Relaxed surfaces of HfNi6Ge4 (P-6m2)

Miller indices refer to the conventional cell with roughly a = 6.8 Å, c = 3.7 Å. A slab's termination, or an adsorbate's site, needn't be the most stable one. Unless it was free, the lattice is the bulk crystal's, which may come from another functional.

A (20-21) slab (20 Ge, 5 Hf and 30 Ni atoms), relaxed in r2SCAN with the first 19 atoms held:
55
Lattice="6.7465 0 0 3.3733 9.2989 0 0 0 25.4232" pbc="T T F"
Ni 1.324 0.847 10.693
Ni 5.422 0.847 10.693
Ge 4.841 7.726 10.811
Ge 8.652 7.726 10.811
Ge 6.747 2.839 11.105
Ge 3.373 4.404 12.045
Ni 3.373 2.03 12.107
Ni 3.373 8.705 12.477
Ni 4.707 6.295 12.583
Ni 8.786 6.295 12.583
Hf 6.747 8.442 12.803
Ni 5.422 3.661 12.966
Ni 8.071 3.661 12.966
Ge 1.468 1.241 13.084
Ge 5.278 1.241 13.084
Ge 6.747 5.653 13.378
Ge 3.373 7.218 14.318
Ni 3.373 4.844 14.38
Ni 6.747 2.22 14.75
Ge 6.747 8.2 7.452
Ni 6.747 5.912 7.878
Ni 3.373 3.028 8.028
Ni 2.099 0.785 8.101
Ni 4.647 0.785 8.101
Ge 2.017 4.939 8.283
Ge 4.73 4.939 8.283
Hf 6.747 2.78 8.442
Ge 0 0 8.492
Ni 4.757 7.367 8.518
Ni 8.736 7.367 8.518
Ge 3.373 1.625 9.819
Ni 6.747 8.535 9.875
Ni 3.373 5.887 10.179
Ni 2.02 3.579 10.254
Ni 4.727 3.579 10.254
Hf 6.747 5.603 10.416
Ni 4.682 9.127 14.868
Ni 8.812 9.127 14.868
Hf 3.373 1.952 15.129
Ni 5.399 6.484 15.201
Ni 8.094 6.484 15.201
Ge 5.328 4.067 15.332
Ge 8.165 4.067 15.332
Ge 6.747 8.394 15.624
Ni 3.373 7.677 16.701
Ge 6.747 0.765 16.769
Ni 6.747 5.099 16.938
Ni 1.446 2.559 17.024
Ni 5.301 2.559 17.024
Hf 3.373 4.853 17.061
Ni 5.482 9.296 17.354
Ni 8.011 9.296 17.354
Ge 5.337 6.891 17.677
Ge 8.156 6.891 17.677
Ge 3.373 1.911 18.049

A (10-10) slab (8 Ge, 2 Hf and 12 Ni atoms), relaxed in r2SCAN with the first 10 atoms held:
22
Lattice="3.6171 0 0 0 6.7465 0 0 0 26.3286" pbc="T T F"
Ni 1.809 1.333 11.033
Ni 1.809 5.413 11.033
Ge 0 0 11.803
Ge 1.809 3.373 12.055
Ni 0 2.049 12.986
Ni 0 4.697 12.986
Ni 1.809 0 13.343
Ge 1.809 1.905 14.598
Ge 1.809 4.841 14.598
Ni 0 3.373 15.279
Ni 1.809 3.373 7.88
Ge 1.809 1.285 8.662
Ge 1.809 5.462 8.662
Ni 0 0 9.527
Hf 0 3.373 9.832
Hf 0 0 15.881
Ni 1.809 2.043 16.88
Ni 1.809 4.704 16.88
Ge 0 3.373 17.651
Ge 1.809 0 18.229
Ni 0 1.27 18.383
Ni 0 5.477 18.383

A (30-31) slab (24 Ge, 6 Hf and 36 Ni atoms), relaxed in r2SCAN with the first 26 atoms held:
66
Lattice="6.7465 0 0 3.3733 12.3242 0 0 0 25.8698" pbc="T T F"
Ni 3.373 6.309 10.93
Ni 5.422 8.07 11.473
Ni 8.071 8.07 11.473
Ge 6.747 10.104 11.511
Ni 6.747 3.798 11.777
Ge 5.278 5.714 12.035
Ge 8.215 5.714 12.035
Hf 3.373 3.6 12.146
Ge 3.373 11.816 12.146
Ni 1.333 1.449 12.326
Ni 5.413 1.449 12.326
Ni 3.373 9.493 12.644
Ge 3.373 0.964 13.225
Ni 5.422 11.255 13.188
Ni 8.071 11.255 13.188
Ni 6.747 6.983 13.492
Ge 5.278 8.898 13.75
Ge 8.215 8.898 13.75
Ge 6.747 2.676 13.861
Hf 3.373 6.784 13.861
Ni 1.333 4.634 14.04
Ni 5.413 4.634 14.04
Ni 6.747 0.354 14.359
Ni 2.049 2.116 14.902
Ni 4.697 2.116 14.902
Ge 3.373 4.149 14.94
Ni 6.747 12.063 7.857
Ni 3.373 9.641 8.482
Ge 4.635 11.658 8.468
Ge 8.858 11.658 8.468
Ge 3.373 5.522 8.622
Ni 2.104 7.49 8.933
Ni 4.642 7.49 8.933
Hf 6.747 9.625 8.893
Ni 3.373 3.381 9.533
Ge 6.747 6.847 9.459
Ni 1.375 4.937 9.849
Ni 5.371 4.937 9.849
Ni 6.747 0.614 10.097
Ge 1.378 2.538 10.184
Ge 5.369 2.538 10.184
Hf 3.373 0.391 10.396
Ge 3.373 8.626 10.491
Ni 4.706 10.624 10.582
Ni 8.787 10.624 10.582
Ni 6.747 10.163 15.197
Ge 5.31 12.087 15.424
Ge 8.183 12.087 15.424
Ge 6.747 5.91 15.663
Hf 3.373 9.892 15.674
Ni 5.402 7.812 15.783
Ni 8.091 7.812 15.783
Ni 6.747 3.583 16.122
Ni 2.08 5.259 16.484
Ni 4.666 5.259 16.484
Ni 3.373 1.067 16.831
Ge 3.373 7.188 16.874
Hf 6.747 0.948 16.995
Ge 1.988 2.999 17.25
Ge 4.759 2.999 17.25
Ge 6.747 9.18 17.359
Ni 5.476 11.239 17.499
Ni 8.017 11.239 17.499
Ni 4.555 8.99 17.833
Ni 8.938 8.99 17.833
Ge 3.373 10.919 18.48

A (10-11) slab (16 Ge, 4 Hf and 24 Ni atoms), relaxed in r2SCAN with the first 16 atoms held:
44
Lattice="6.7465 0 0 3.3733 6.8717 0 0 0 27.1423" pbc="T T F"
Ge 3.373 2.152 11.821
Ge 4.841 5.695 11.755
Ge 8.652 5.695 11.755
Ni 1.324 1.146 12.444
Ni 5.422 1.146 12.444
Ni 2.04 3.759 12.953
Ni 4.707 3.759 12.953
Ge 6.747 2.89 13.491
Ni 3.373 6.068 13.651
Hf 6.747 5.712 13.871
Ni 3.373 1.795 14.169
Ge 1.468 0.727 14.83
Ge 5.278 0.727 14.83
Ge 3.373 4.056 14.896
Ni 5.422 3.05 15.519
Ni 8.071 3.05 15.519
Ni 3.373 2.385 7.703
Hf 6.747 2.143 8.138
Ge 3.373 0.314 8.519
Ge 2.046 4.017 8.512
Ge 4.701 4.017 8.512
Ni 6.747 4.929 8.528
Ni 4.705 6.203 9.422
Ni 8.788 6.203 9.422
Ni 2.018 1.927 9.825
Ni 4.729 1.927 9.825
Ge 6.747 0.952 10.501
Ni 3.373 4.176 10.592
Hf 6.747 3.806 10.8
Ni 6.747 6.78 10.987
Ni 4.682 5.673 16.064
Ni 8.811 5.673 16.064
Ge 6.747 4.747 16.499
Ni 6.747 1.098 16.713
Hf 3.373 0.791 16.954
Ni 3.373 3.594 17.169
Ge 1.454 2.585 18.052
Ge 5.293 2.585 18.052
Ge 3.373 5.69 18.139
Ni 5.486 4.825 18.441
Ni 8.008 4.825 18.441
Ni 1.496 0.408 18.649
Ni 5.25 0.408 18.649
Ge 6.747 6.429 19.594

A (21-31) slab (24 Ge, 6 Hf and 36 Ni atoms), relaxed in r2SCAN with the first 27 atoms held:
66
Lattice="7.655 0 0 0.4453 9.8818 0 0 0 26.7035" pbc="T T F"
Ge 4.273 5.127 11.174
Ni 7.246 3.08 11.27
Ni 2.251 3.795 11.352
Ge 1.27 1.612 11.75
Ni 7.78 7.525 11.664
Hf 6.391 0.402 12.227
Ni 6.294 5.357 12.497
Ni 3.418 1.935 12.832
Ge 5.567 3.064 12.814
Ni 4.184 9.079 12.804
Ge 2.154 7.847 12.855
Ge 5.982 7.698 13.058
Ni 1.3 5.651 13.154
Ni 3.96 6.366 13.237
Ni 1.388 0.214 13.549
Ge 2.979 4.183 13.635
Hf 0.445 2.973 14.112
Ni 8.003 7.928 14.382
Ge 3.418 0.536 14.74
Ni 5.448 1.768 14.689
Ni 5.127 4.506 14.716
Ge 7.276 5.635 14.699
Ge 7.246 0.387 14.943
Ni 3.009 8.222 15.039
Ni 5.67 8.937 15.121
Ni 3.098 2.785 15.434
Ge 4.688 6.754 15.52
Ge 6.046 6.391 8.002
Ni 4.558 8.121 8.038
Hf 3.138 5.233 8.799
Ge 2.385 7.958 8.833
Ni 2.916 0.19 8.94
Ge 2.497 2.487 9.044
Ge 6.34 2.61 9.02
Ni 0.488 6.551 9.032
Ni 0.705 3.907 9.054
Ni 5.527 0.484 9.448
Ni 0.48 1.204 9.575
Ni 6.018 4.867 9.682
Ge 7.635 8.843 9.701
Hf 5.009 7.747 10.41
Ni 4.504 2.801 10.508
Ni 2.457 6.582 10.844
Ge 0.424 5.258 10.943
Ge 3.825 0.561 10.972
Ni 2.071 9.236 10.996
Ni 1.634 0.671 16.148
Hf 2.191 5.513 16.101
Ge 1.164 8.273 16.488
Ni 7.2 4.342 16.597
Ni 6.809 7.064 16.598
Ge 5.236 3.116 16.695
Ni 6.93 1.504 16.93
Ge 1.241 2.852 16.937
Ni 4.333 0.959 16.961
Ni 4.936 5.337 17.322
Hf 3.667 8.493 17.591
Ni 3.331 3.363 17.953
Ge 6.372 9.368 17.983
Ni 1.087 9.685 18.276
Ni 1.398 4.651 18.445
Ni 1.318 7.057 18.389
Ge 2.566 1.186 18.525
Ge 7.035 5.655 18.545
Ni 5.475 7.316 18.771
Ge 3.331 5.927 18.858
